Relaxed crystal structures

Sr3Sn5 (Cmcm), relaxed in BEEF-vdW:
{"group": "Cmcm", "cell": {"a": 10.88, "b": 8.726, "c": 11.072}, "sites": [["Sr", "4c", 0, 0.1408, 0.25], ["Sr", "8e", 0.2959, 0, 0], ["Sn", "4c", 0, 0.5413, 0.25], ["Sn", "8f", 0, 0.1914, 0.5531], ["Sn", "8g", 0.2009, 0.7894, 0.25]]}

Sr3CoSn5 (Cmcm), no spin, relaxed in r2SCAN:
{"group": "Cmcm", "cell": {"a": 11.257, "b": 9.112, "c": 10.176}, "sites": [["Sr", "4c", 0, 0.109, 0.25], ["Sr", "8e", 0.2643, 0, 0], ["Sn", "4c", 0, 0.4962, 0.25], ["Sn", "8f", 0, 0.2291, 0.5646], ["Sn", "8g", 0.2107, 0.7648, 0.25], ["Co", "4b", 0, 0.5, 0]]}
